Relaxed surfaces of RuCu2Cl5 (Cm)

Miller indices refer to the conventional cell with roughly a = 12.1 Å, b = 3.6 Å, c = 9.0 Å, beta = 122.0°. A slab's termination, or an adsorbate's site, needn't be the most stable one. Unless it was free, the lattice is the bulk crystal's, which may come from another functional.

A (20-1) slab (10 Cl, 4 Cu and 2 Ru atoms, net moment 1.9 μB), relaxed in r2SCAN with the first 8 atoms held:
16
Lattice="3.6321 0 0 1.8161 7.6988 0 0 0 24.9835" pbc="T T F"
Cl 1.816 4.494 5.874
Cu 3.632 3.487 6.693
Cl 3.632 1.432 7.53
Cu 1.816 5.083 8.119
Cl 3.632 6.456 8.525
Ru 1.816 1.075 9.103
Cl 1.816 3.378 9.658
Cl 3.632 0.748 10.612
Cu 1.824 4.145 11.869
Cl 3.637 5.502 11.986
Cl 1.814 2.453 13.383
Cu 3.639 6.186 14.162
Cl 1.816 7.541 14.51
Ru 3.617 2.193 14.963
Cl 3.582 4.445 15.551
Cl 1.786 1.839 16.458

A (20-1) slab with H added as an adsorbate (20 Cl, 8 Cu, 1 H and 4 Ru atoms, net moment 2.9 μB), relaxed in r2SCAN with the first 16 atoms held:
33
Lattice="7.2643 0 0 1.8161 7.6988 0 0 0 24.9835" pbc="T T F"
Cl 1.816 4.494 5.874
Cl 5.448 4.494 5.874
Cu 3.632 3.487 6.693
Cu 7.264 3.487 6.693
Cl 3.632 1.432 7.53
Cl 7.264 1.432 7.53
Cu 1.816 5.083 8.119
Cu 5.448 5.083 8.119
Cl 3.632 6.456 8.525
Cl 7.264 6.456 8.525
Ru 1.816 1.075 9.103
Ru 5.448 1.075 9.103
Cl 1.816 3.378 9.658
Cl 5.448 3.378 9.658
Cl 3.632 0.748 10.612
Cl 7.264 0.748 10.612
Cu 5.434 4.019 11.903
Cl 3.714 5.521 11.884
Cl 7.19 5.489 11.919
Cu 1.832 4.408 12.447
Cl 1.839 2.392 13.445
Cl 5.444 2.374 13.445
H 1.831 5.066 13.947
Cu 3.368 5.807 14.172
Cu 7.575 5.849 14.193
Cl 1.842 7.565 14.24
Cl 5.459 7.259 14.487
Ru 3.635 1.961 15.002
Ru 7.281 2.083 15.021
Cl 3.716 4.21 15.666
Cl 7.185 4.307 15.724
Cl 1.815 1.6 16.456
Cl 5.469 1.557 16.494

A (20-1) slab with H added as an adsorbate (20 Cl, 8 Cu, 1 H and 4 Ru atoms, net moment 2.9 μB), relaxed in r2SCAN with the first 16 atoms held:
33
Lattice="7.2643 0 0 1.8161 7.6988 0 0 0 24.9835" pbc="T T F"
Cl 1.786 1.796 5.983
Cl 5.418 1.796 5.983
Cl 3.584 4.409 6.888
Cl 7.216 4.409 6.888
Ru 3.619 2.157 7.477
Ru 7.251 2.157 7.477
Cl 1.816 7.503 7.947
Cl 5.448 7.503 7.947
Cu 3.638 6.141 8.293
Cu 7.27 6.141 8.293
Cl 1.816 2.428 9.05
Cl 5.448 2.428 9.05
Cl 3.632 5.446 10.465
Cl 7.264 5.446 10.465
Cu 1.816 4.08 10.612
Cu 5.448 4.08 10.612
Cl 7.289 0.522 12.065
Cl 3.591 0.603 12.051
Cl 5.537 3.265 12.783
Cl 1.726 3.371 12.791
Ru 5.433 1.009 13.497
Ru 1.816 1.125 13.525
Cl 7.229 6.305 14.119
Cu 5.198 5.043 14.208
Cu 2.151 4.981 14.339
H 3.728 4.256 14.421
Cl 3.64 6.729 14.571
Cl 3.669 1.542 15.016
Cl 7.207 1.525 15.051
Cu 3.777 3.601 15.897
Cu 6.962 3.483 16.034
Cl 1.722 4.372 16.608
Cl 5.387 4.585 17.056

A (20-1) slab with H added as an adsorbate (20 Cl, 8 Cu, 1 H and 4 Ru atoms, net moment 2.8 μB), relaxed in r2SCAN with the first 16 atoms held:
33
Lattice="7.2643 0 0 1.8161 7.6988 0 0 0 24.9835" pbc="T T F"
Cl 1.816 4.494 5.874
Cl 5.448 4.494 5.874
Cu 3.632 3.487 6.693
Cu 7.264 3.487 6.693
Cl 3.632 1.432 7.53
Cl 7.264 1.432 7.53
Cu 1.816 5.083 8.119
Cu 5.448 5.083 8.119
Cl 3.632 6.456 8.525
Cl 7.264 6.456 8.525
Ru 1.816 1.075 9.103
Ru 5.448 1.075 9.103
Cl 1.816 3.378 9.658
Cl 5.448 3.378 9.658
Cl 3.632 0.748 10.612
Cl 7.264 0.748 10.612
Cu 1.835 4.147 11.886
Cu 5.427 4.138 11.881
Cl 3.636 5.526 11.851
Cl 7.258 5.468 12.032
Cl 1.849 2.474 13.421
Cl 5.414 2.483 13.428
Cu 3.652 6.287 13.979
Cu 7.275 6.099 14.228
Cl 1.8 7.539 14.342
Cl 5.469 7.5 14.59
Ru 7.26 2.127 14.955
Ru 3.63 2.173 15.092
Cl 3.613 4.562 15.445
Cl 7.252 4.368 15.622
Cl 1.737 1.658 16.466
Cl 5.518 1.671 16.48
H 3.63 2.845 16.476

A (20-1) slab with H added as an adsorbate (20 Cl, 8 Cu, 1 H and 4 Ru atoms, net moment 2.8 μB), relaxed in r2SCAN with the first 16 atoms held:
33
Lattice="7.2643 0 0 1.8161 7.6988 0 0 0 24.9835" pbc="T T F"
Cl 1.816 4.494 5.874
Cl 5.448 4.494 5.874
Cu 3.632 3.487 6.693
Cu 7.264 3.487 6.693
Cl 3.632 1.432 7.53
Cl 7.264 1.432 7.53
Cu 1.816 5.083 8.119
Cu 5.448 5.083 8.119
Cl 3.632 6.456 8.525
Cl 7.264 6.456 8.525
Ru 1.816 1.075 9.103
Ru 5.448 1.075 9.103
Cl 1.816 3.378 9.658
Cl 5.448 3.378 9.658
Cl 3.632 0.748 10.612
Cl 7.264 0.748 10.612
Cu 1.888 4.095 11.879
Cu 5.372 4.139 11.853
Cl 7.272 5.424 11.92
Cl 3.617 5.561 11.991
Cl 1.821 2.419 13.413
Cl 5.441 2.512 13.438
Cu 7.252 6.789 13.608
Cu 3.646 6.382 14.085
Cl 9.049 7.598 14.636
Cl 5.477 7.592 14.67
Ru 3.619 2.248 15.016
Ru 7.273 2.224 15.014
Cl 3.464 4.571 15.541
H 1.539 4.647 15.618
Cl 7.436 4.566 15.556
Cl 1.815 1.885 16.53
Cl 5.444 2.021 16.529

A (20-1) slab (20 Cl, 8 Cu and 4 Ru atoms, net moment 3.9 μB), relaxed in r2SCAN with the first 16 atoms held:
32
Lattice="7.2643 0 0 1.8161 7.6988 0 0 0 24.9835" pbc="T T F"
Cl 1.816 4.494 5.874
Cl 5.448 4.494 5.874
Cu 3.632 3.487 6.693
Cu 7.264 3.487 6.693
Cl 3.632 1.432 7.53
Cl 7.264 1.432 7.53
Cu 1.816 5.083 8.119
Cu 5.448 5.083 8.119
Cl 3.632 6.456 8.525
Cl 7.264 6.456 8.525
Ru 1.816 1.075 9.103
Ru 5.448 1.075 9.103
Cl 1.816 3.378 9.658
Cl 5.448 3.378 9.658
Cl 3.632 0.748 10.612
Cl 7.264 0.748 10.612
Cu 1.807 4.145 11.871
Cu 5.439 4.145 11.87
Cl 3.626 5.499 11.987
Cl 7.258 5.5 11.986
Cl 1.816 2.453 13.387
Cl 5.448 2.452 13.386
Cu 3.62 6.178 14.164
Cu 7.253 6.177 14.164
Cl 1.813 7.537 14.503
Cl 5.446 7.536 14.506
Ru 3.645 2.188 14.965
Ru 7.277 2.189 14.965
Cl 3.682 4.44 15.557
Cl 7.316 4.44 15.556
Cl 1.845 1.832 16.461
Cl 5.478 1.831 16.46

A (20-1) slab with CO added as an adsorbate (1 C, 20 Cl, 8 Cu, 1 O and 4 Ru atoms, net moment 3.9 μB), relaxed in r2SCAN with the first 16 atoms held:
34
Lattice="7.2643 0 0 1.8161 7.6988 0 0 0 24.9835" pbc="T T F"
Cl 1.786 1.796 5.983
Cl 5.418 1.796 5.983
Cl 3.584 4.409 6.888
Cl 7.216 4.409 6.888
Ru 3.619 2.157 7.477
Ru 7.251 2.157 7.477
Cl 1.816 7.503 7.947
Cl 5.448 7.503 7.947
Cu 3.638 6.141 8.293
Cu 7.27 6.141 8.293
Cl 1.816 2.428 9.05
Cl 5.448 2.428 9.05
Cl 3.632 5.446 10.465
Cl 7.264 5.446 10.465
Cu 1.816 4.08 10.612
Cu 5.448 4.08 10.612
Cl 3.632 0.638 11.893
Cl 7.261 0.649 11.896
Cl 1.83 3.319 12.802
Cl 5.432 3.331 12.802
Ru 1.809 1.013 13.379
Ru 5.451 1.027 13.382
Cl 3.624 6.4 13.988
Cl 7.271 6.428 14.017
Cu 1.792 5.035 14.303
Cu 5.471 5.059 14.294
Cl 3.627 1.365 14.943
Cl 7.265 1.394 14.947
Cu 7.267 3.466 15.779
Cl 1.914 4.331 16.512
Cl 5.359 4.345 16.499
Cu 3.642 2.824 16.835
C 3.671 1.796 18.311
O 3.692 1.15 19.243

A (20-1) slab (20 Cl, 8 Cu and 4 Ru atoms, net moment 3.9 μB), relaxed in r2SCAN with the first 16 atoms held:
32
Lattice="7.2643 0 0 1.8161 7.6988 0 0 0 24.9835" pbc="T T F"
Cl 1.786 1.796 5.983
Cl 5.418 1.796 5.983
Cl 3.584 4.409 6.888
Cl 7.216 4.409 6.888
Ru 3.619 2.157 7.477
Ru 7.251 2.157 7.477
Cl 1.816 7.503 7.947
Cl 5.448 7.503 7.947
Cu 3.638 6.141 8.293
Cu 7.27 6.141 8.293
Cl 1.816 2.428 9.05
Cl 5.448 2.428 9.05
Cl 3.632 5.446 10.465
Cl 7.264 5.446 10.465
Cu 1.816 4.08 10.612
Cu 5.448 4.08 10.612
Cl 3.631 0.627 11.886
Cl 7.263 0.626 11.894
Cl 1.814 3.318 12.802
Cl 5.448 3.317 12.803
Ru 1.814 1.006 13.372
Ru 5.447 1.006 13.373
Cl 3.632 6.399 14.005
Cl 7.261 6.401 14.012
Cu 1.816 5.007 14.348
Cu 5.447 5.01 14.35
Cl 3.631 1.391 14.937
Cl 7.264 1.388 14.942
Cu 7.272 3.439 15.785
Cu 3.635 3.451 15.758
Cl 1.822 4.437 16.61
Cl 5.451 4.431 16.608
